Relaxed surfaces of Ba2Pt10H (Cmm2)

Miller indices refer to the conventional cell with roughly a = 5.6 Å, b = 9.8 Å, c = 8.7 Å. A slab's termination, or an adsorbate's site, needn't be the most stable one. Unless it was free, the lattice is the bulk crystal's, which may come from another functional.

A (010) slab (4 Ba, 2 H and 20 Pt atoms), relaxed in RPBE with the first 11 atoms held:
26
Lattice="5.6387 0 0 0 8.8106 0 0 0 24.0916" pbc="T T F"
Pt 1.41 2.174 10.389
Pt 4.229 2.174 10.389
Pt 1.41 6.641 10.389
Pt 4.229 6.641 10.389
Pt 0 4.428 11.13
Pt 0 8.808 11.214
Pt 0 2.138 12.877
H 0 3.938 12.877
Ba 2.819 4.418 12.877
Pt 0 6.64 12.877
Ba 2.819 8.803 12.877
H 2.819 2.218 6.329
Ba 0 0.056 7.943
Pt 2.819 2.223 7.946
Ba 0 4.34 7.881
Pt 2.819 6.589 8.023
Pt 2.819 0.003 9.483
Pt 2.819 4.402 9.544
Pt 1.436 6.591 15.228
Pt 4.203 6.591 15.228
Pt 1.439 2.211 15.269
Pt 4.2 2.211 15.269
Pt 0 8.809 15.322
Pt 0 4.403 15.562
Pt 2.819 8.803 15.83
Pt 2.819 4.406 15.913

A (010) slab (4 Ba, 2 H and 20 Pt atoms), relaxed in RPBE with the first 13 atoms held:
26
Lattice="5.6387 0 0 0 8.8106 0 0 0 24.0916" pbc="T T F"
Pt 2.819 4.406 6.928
Pt 2.819 8.803 7.012
Pt 0 4.403 7.279
Pt 0 8.809 7.519
Pt 1.439 2.211 7.573
Pt 4.2 2.211 7.573
Pt 1.436 6.591 7.614
Pt 4.203 6.591 7.614
Pt 0 2.138 9.964
H 0 3.938 9.964
Ba 2.819 4.418 9.964
Pt 0 6.64 9.964
Ba 2.819 8.803 9.964
Pt 0 4.434 11.604
Pt 0 0.022 11.655
Pt 1.419 2.217 12.438
Pt 4.22 2.217 12.438
Pt 1.411 6.628 12.377
Pt 4.228 6.628 12.377
Pt 2.819 0.023 13.3
Pt 2.819 4.424 13.302
Pt 2.819 6.627 14.761
Ba 0 0.069 14.874
Pt 2.819 2.232 14.882
Ba 0 4.348 14.922
H 2.819 2.331 16.496

A (010) slab with H added as an adsorbate (8 Ba, 5 H and 40 Pt atoms), relaxed in RPBE with the first 26 atoms held:
53
Lattice="5.6387 8.8106 0 -5.6387 8.8106 0 0 0 24.0916" pbc="T T F"
Pt -2.819 4.406 6.928
Pt 2.819 4.406 6.928
Pt -2.819 8.803 7.012
Pt 2.819 8.803 7.012
Pt 0 4.403 7.279
Pt 0 13.214 7.279
Pt 0 -0.001 7.519
Pt 0 8.809 7.519
Pt -4.203 6.591 7.614
Pt -1.436 6.591 7.614
Pt 1.436 6.591 7.614
Pt 4.203 6.591 7.614
Pt -4.2 11.022 7.573
Pt -1.439 11.022 7.573
Pt 1.439 11.022 7.573
Pt 4.2 11.022 7.573
Pt 0 2.138 9.964
H 0 3.938 9.964
Ba -2.819 4.418 9.964
Ba 2.819 4.418 9.964
Pt 0 6.64 9.964
Ba -2.819 8.803 9.964
Ba 2.819 8.803 9.964
Pt 0 10.948 9.964
H 0 12.749 9.964
Pt 0 15.45 9.964
Pt -0.028 4.442 11.602
Pt -0.009 13.245 11.606
Pt -0.001 0.017 11.66
Pt -0.026 8.816 11.657
Pt 1.411 2.229 12.407
Pt -4.219 6.622 12.377
Pt -1.44 6.623 12.435
Pt 1.396 6.621 12.386
Pt 4.23 6.626 12.383
Pt 1.411 11.012 12.4
Pt -1.419 11.035 12.451
Pt 4.217 11.014 12.452
Pt -2.802 4.409 13.279
Pt -2.814 8.837 13.26
Pt 2.825 8.816 13.309
Pt -2.799 13.239 13.313
Pt -2.874 6.621 14.812
Pt 2.801 6.622 14.77
Pt 2.785 11.024 14.842
Ba -0.012 4.37 14.936
Ba -5.56 8.837 14.909
Ba -0.027 8.862 14.891
Pt -2.855 11.039 14.851
Ba 0.094 13.205 14.966
H -3.328 6.534 16.369
H 2.368 11.015 16.409
H -3.221 11.194 16.422

A (010) slab with H added as an adsorbate (8 Ba, 5 H and 40 Pt atoms), relaxed in RPBE with the first 26 atoms held:
53
Lattice="5.6387 8.8106 0 -5.6387 8.8106 0 0 0 24.0916" pbc="T T F"
Pt -2.819 4.406 6.928
Pt 2.819 4.406 6.928
Pt -2.819 8.803 7.012
Pt 2.819 8.803 7.012
Pt 0 4.403 7.279
Pt 0 13.214 7.279
Pt 0 -0.001 7.519
Pt 0 8.809 7.519
Pt -4.203 6.591 7.614
Pt -1.436 6.591 7.614
Pt 1.436 6.591 7.614
Pt 4.203 6.591 7.614
Pt -4.2 11.022 7.573
Pt -1.439 11.022 7.573
Pt 1.439 11.022 7.573
Pt 4.2 11.022 7.573
Pt 0 2.138 9.964
H 0 3.938 9.964
Ba -2.819 4.418 9.964
Ba 2.819 4.418 9.964
Pt 0 6.64 9.964
Ba -2.819 8.803 9.964
Ba 2.819 8.803 9.964
Pt 0 10.948 9.964
H 0 12.749 9.964
Pt 0 15.45 9.964
Pt 0.021 4.429 11.608
Pt -0.022 13.24 11.608
Pt 0.015 0.024 11.659
Pt -0.014 8.834 11.659
Pt -4.225 6.618 12.374
Pt -1.412 6.619 12.375
Pt 1.41 6.631 12.38
Pt 4.23 6.632 12.381
Pt 1.429 11.025 12.431
Pt 4.211 11.025 12.434
Pt 1.401 2.214 12.466
Pt -1.399 11.024 12.468
Pt -2.817 4.428 13.311
Pt 2.819 8.82 13.311
Pt -2.82 8.86 13.272
Pt -2.817 13.199 13.269
Pt -2.819 6.648 14.755
Pt 2.818 6.597 14.756
Ba 0.007 0.051 14.871
Ba 0.004 4.363 14.91
Ba -0.007 8.862 14.87
Pt 2.818 11.036 14.874
Ba -0.001 13.175 14.91
Pt -2.82 11.03 14.973
H -2.826 10.032 16.221
H -2.818 12.032 16.22
H 2.806 11.109 16.487

A (010) slab with O added as an adsorbate (8 Ba, 4 H, 1 O and 40 Pt atoms), relaxed in RPBE with the first 26 atoms held:
53
Lattice="5.6387 8.8106 0 -5.6387 8.8106 0 0 0 24.0916" pbc="T T F"
Pt -2.819 4.406 6.928
Pt 2.819 4.406 6.928
Pt -2.819 8.803 7.012
Pt 2.819 8.803 7.012
Pt 0 4.403 7.279
Pt 0 13.214 7.279
Pt 0 -0.001 7.519
Pt 0 8.809 7.519
Pt -4.203 6.591 7.614
Pt -1.436 6.591 7.614
Pt 1.436 6.591 7.614
Pt 4.203 6.591 7.614
Pt -4.2 11.022 7.573
Pt -1.439 11.022 7.573
Pt 1.439 11.022 7.573
Pt 4.2 11.022 7.573
Pt 0 2.138 9.964
H 0 3.938 9.964
Ba -2.819 4.418 9.964
Ba 2.819 4.418 9.964
Pt 0 6.64 9.964
Ba -2.819 8.803 9.964
Ba 2.819 8.803 9.964
Pt 0 10.948 9.964
H 0 12.749 9.964
Pt 0 15.45 9.964
Pt -0.045 4.44 11.602
Pt -0.034 13.233 11.614
Pt -0.034 8.819 11.655
Pt 5.608 8.835 11.684
Pt 1.388 15.435 12.317
Pt 1.393 2.221 12.405
Pt 1.387 6.621 12.371
Pt 4.198 6.624 12.364
Pt 1.395 11.018 12.401
Pt -1.414 6.625 12.486
Pt -1.44 11.032 12.45
Pt 4.201 11.017 12.463
Pt -2.829 8.843 13.247
Pt -2.819 4.408 13.257
Pt 2.831 4.423 13.305
Pt 2.82 8.824 13.304
Pt -3.003 6.627 14.696
Pt 2.708 6.622 14.751
Pt -2.887 11.033 14.849
Pt 2.756 11.037 14.846
Ba -0.009 4.333 14.915
Ba -0.025 8.901 14.875
Ba 0.027 17.564 15.102
Ba 0.038 13.289 15.161
O 1.16 15.423 16.011
H 2.284 11.053 16.398
H -3.286 11.16 16.416

A (010) slab (8 Ba, 4 H and 40 Pt atoms), relaxed in RPBE with the first 26 atoms held:
52
Lattice="5.6387 8.8106 0 -5.6387 8.8106 0 0 0 24.0916" pbc="T T F"
Pt -2.819 4.406 6.928
Pt 2.819 4.406 6.928
Pt -2.819 8.803 7.012
Pt 2.819 8.803 7.012
Pt 0 4.403 7.279
Pt 0 13.214 7.279
Pt 0 -0.001 7.519
Pt 0 8.809 7.519
Pt -4.203 6.591 7.614
Pt -1.436 6.591 7.614
Pt 1.436 6.591 7.614
Pt 4.203 6.591 7.614
Pt -4.2 11.022 7.573
Pt -1.439 11.022 7.573
Pt 1.439 11.022 7.573
Pt 4.2 11.022 7.573
Pt 0 2.138 9.964
H 0 3.938 9.964
Ba -2.819 4.418 9.964
Ba 2.819 4.418 9.964
Pt 0 6.64 9.964
Ba -2.819 8.803 9.964
Ba 2.819 8.803 9.964
Pt 0 10.948 9.964
H 0 12.749 9.964
Pt 0 15.45 9.964
Pt -0.009 4.433 11.604
Pt -0.008 13.246 11.604
Pt -0.004 0.02 11.658
Pt -0.006 8.832 11.657
Pt 1.418 2.218 12.422
Pt -4.232 6.624 12.381
Pt -1.417 6.627 12.376
Pt 1.407 6.625 12.376
Pt 4.222 6.627 12.382
Pt 1.417 11.028 12.422
Pt -1.42 11.026 12.456
Pt 4.219 11.026 12.456
Pt -2.816 4.423 13.301
Pt 2.825 4.424 13.299
Pt -2.826 8.829 13.296
Pt 2.815 8.83 13.297
Pt -2.826 6.625 14.765
Pt 2.797 6.625 14.765
Ba 0.002 0.064 14.873
Ba 0.013 4.35 14.92
Ba 0.002 8.875 14.876
Pt -2.832 11.038 14.875
Pt 2.801 11.036 14.875
Ba 0.012 13.163 14.919
H -3.047 11.108 16.476
H 2.56 11.107 16.472
